Relaxed structures from a DFT study of monolayer SnSe2 on a polar monolayer of α-In2Se3-type In2S3; 1×1 on 1×1 cells, the polar layer strained to fit

They can include metastable forms, forms that only their symmetry keeps from distorting, and reference structures, such as a clean host or a free molecule. Many lattices were held, and may come from another functional.

A free-standing sheet (2 In and 3 S atoms), relaxed in rev-vdW-DF2:
5
Lattice="3.3242 -1.9192 0 3.3242 1.9192 0 0 0 21" pbc="T T F"
S 0 0 7.256
In 2.216 0 8.453
S 2.216 0 10.856
In 4.432 0 12.497
S 0 0 13.744

A free-standing sheet (2 In, 3 S, 2 Se and 1 Sn atoms), loosely relaxed in rev-vdW-DF2:
8
Lattice="3.3242 -1.9192 0 3.3242 1.9192 0 0 0 27" pbc="T T F"
S 4.432 0 6.81
In 0 0 8.006
S 0 0 10.41
In 2.216 0 12.05
S 4.432 0 13.3
Se 4.432 0 16.99
Sn 0 0 18.598
Se 2.216 0 20.203

A free-standing sheet (2 In, 3 S, 2 Se and 1 Sn atoms), loosely relaxed in rev-vdW-DF2:
8
Lattice="3.3242 -1.9192 0 3.3242 1.9192 0 0 0 27" pbc="T T F"
S 4.432 0 7.145
In 0 0 8.342
S 0 0 10.748
In 2.216 0 12.386
S 4.432 0 13.636
Se 2.216 0 16.682
Sn 4.432 0 18.287
Se 0 0 19.89

A free-standing sheet (2 In, 3 S, 2 Se and 1 Sn atoms), loosely relaxed in rev-vdW-DF2:
8
Lattice="3.3242 -1.9192 0 3.3242 1.9192 0 0 0 27" pbc="T T F"
S 4.432 0 7.182
In 0 0 8.378
S 0 0 10.784
In 2.216 0 12.421
S 4.432 0 13.676
Se 2.216 0 16.62
Sn 0 0 18.225
Se 4.432 0 19.83

A free-standing sheet (2 In, 3 S, 2 Se and 1 Sn atoms), loosely relaxed in rev-vdW-DF2:
8
Lattice="3.3242 -1.9192 0 3.3242 1.9192 0 0 0 27" pbc="T T F"
S 4.432 0 7.196
In 0 0 8.392
S 0 0 10.796
In 2.216 0 12.436
S 4.432 0 13.687
Se 0 0 16.598
Sn 4.432 0 18.205
Se 2.216 0 19.807

A free-standing sheet (2 In, 3 S, 2 Se and 1 Sn atoms), loosely relaxed in rev-vdW-DF2:
8
Lattice="3.3242 -1.9192 0 3.3242 1.9192 0 0 0 27" pbc="T T F"
S 4.432 0 6.807
In 0 0 8.003
S 0 0 10.407
In 2.216 0 12.048
S 4.432 0 13.297
Se 4.432 0 16.994
Sn 2.216 0 18.602
Se 0 0 20.208

A free-standing sheet (2 In, 3 S, 2 Se and 1 Sn atoms), relaxed in r2SCAN+rVV10:
8
Lattice="3.3045 -1.9078 0 3.3045 1.9078 0 0 0 27" pbc="T T F"
S 4.406 0 7.19
In 0 0 8.368
S 0 0 10.75
In 2.203 0 12.393
S 4.406 0 13.623
Se 0 0 16.689
Sn 2.203 0 18.269
Se 4.406 0 19.849

A free-standing sheet (2 In, 3 S, 2 Se and 1 Sn atoms), loosely relaxed in rev-vdW-DF2:
8
Lattice="3.3242 -1.9192 0 3.3242 1.9192 0 0 0 27" pbc="T T F"
S 2.216 0 7.149
In 0 0 8.395
S 4.432 0 10.037
In 4.432 0 12.441
S 2.216 0 13.642
Se 4.432 0 16.676
Sn 0 0 18.281
Se 2.216 0 19.886

A free-standing sheet (2 In, 3 S, 2 Se and 1 Sn atoms), loosely relaxed in rev-vdW-DF2:
8
Lattice="3.3242 -1.9192 0 3.3242 1.9192 0 0 0 27" pbc="T T F"
S 2.216 0 6.792
In 0 0 8.038
S 4.432 0 9.68
In 4.432 0 12.083
S 2.216 0 13.282
Se 2.216 0 17.02
Sn 4.432 0 18.628
Se 0 0 20.233

A free-standing sheet (2 In, 3 S, 2 Se and 1 Sn atoms), loosely relaxed in rev-vdW-DF2:
8
Lattice="3.3242 -1.9192 0 3.3242 1.9192 0 0 0 27" pbc="T T F"
S 2.216 0 7.158
In 0 0 8.405
S 4.432 0 10.045
In 4.432 0 12.45
S 2.216 0 13.648
Se 0 0 16.66
Sn 2.216 0 18.268
Se 4.432 0 19.871

A free-standing sheet (2 In, 3 S, 2 Se and 1 Sn atoms), loosely relaxed in rev-vdW-DF2:
8
Lattice="3.3242 -1.9192 0 3.3242 1.9192 0 0 0 27" pbc="T T F"
S 2.216 0 6.79
In 0 0 8.037
S 4.432 0 9.678
In 4.432 0 12.081
S 2.216 0 13.28
Se 2.216 0 17.023
Sn 0 0 18.63
Se 4.432 0 20.236

A free-standing sheet (2 In, 3 S, 2 Se and 1 Sn atoms), loosely relaxed in rev-vdW-DF2:
8
Lattice="3.3242 -1.9192 0 3.3242 1.9192 0 0 0 27" pbc="T T F"
S 2.216 0 7.144
In 0 0 8.391
S 4.432 0 10.031
In 4.432 0 12.436
S 2.216 0 13.633
Se 4.432 0 16.685
Sn 2.216 0 18.29
Se 0 0 19.894

A free-standing sheet (2 In, 3 S, 2 Se and 1 Sn atoms), relaxed in r2SCAN+rVV10:
8
Lattice="3.3045 -1.9078 0 3.3045 1.9078 0 0 0 27" pbc="T T F"
S 2.203 0 7.179
In 0 0 8.408
S 4.406 0 10.052
In 4.406 0 12.433
S 2.203 0 13.61
Se 0 0 16.707
Sn 4.406 0 18.288
Se 2.203 0 19.868

A free-standing sheet (2 In, 3 S, 2 Se and 1 Sn atoms), relaxed in rev-vdW-DF2:
8
Lattice="3.3242 -1.9192 0 3.3242 1.9192 0 0 0 27" pbc="T T F"
S 4.432 0 7.198
In 0 0 8.395
S 0 0 10.8
In 2.216 0 12.438
S 4.432 0 13.691
Se 0 0 16.592
Sn 2.216 0 18.198
Se 4.432 0 19.803

A free-standing sheet (2 In, 3 S, 2 Se and 1 Sn atoms), relaxed in rev-vdW-DF2:
8
Lattice="3.3242 -1.9192 0 3.3242 1.9192 0 0 0 27" pbc="T T F"
S 2.216 0 7.171
In 0 0 8.417
S 4.432 0 10.058
In 4.432 0 12.463
S 2.216 0 13.662
Se 0 0 16.639
Sn 4.432 0 18.245
Se 2.216 0 19.85

A free-standing sheet (2 In and 3 S atoms), relaxed in optB86b-vdW:
5
Lattice="3.3177 -1.9155 0 3.3177 1.9155 0 0 0 21" pbc="T T F"
S 0 0 7.255
In 2.212 0 8.454
S 2.212 0 10.855
In 4.424 0 12.497
S 0 0 13.745

A free-standing sheet (2 In, 3 S, 2 Se and 1 Sn atoms), relaxed in optB86b-vdW:
8
Lattice="3.3177 -1.9155 0 3.3177 1.9155 0 0 0 27" pbc="T T F"
S 4.424 0 7.193
In 0 0 8.393
S 0 0 10.796
In 2.212 0 12.434
S 4.424 0 13.689
Se 0 0 16.598
Sn 2.212 0 18.204
Se 4.424 0 19.809

A free-standing sheet (2 In, 3 S, 2 Se and 1 Sn atoms), relaxed in optB86b-vdW:
8
Lattice="3.3177 -1.9155 0 3.3177 1.9155 0 0 0 27" pbc="T T F"
S 2.212 0 7.166
In 0 0 8.415
S 4.424 0 10.056
In 4.424 0 12.458
S 2.212 0 13.659
Se 0 0 16.644
Sn 4.424 0 18.251
Se 2.212 0 19.856
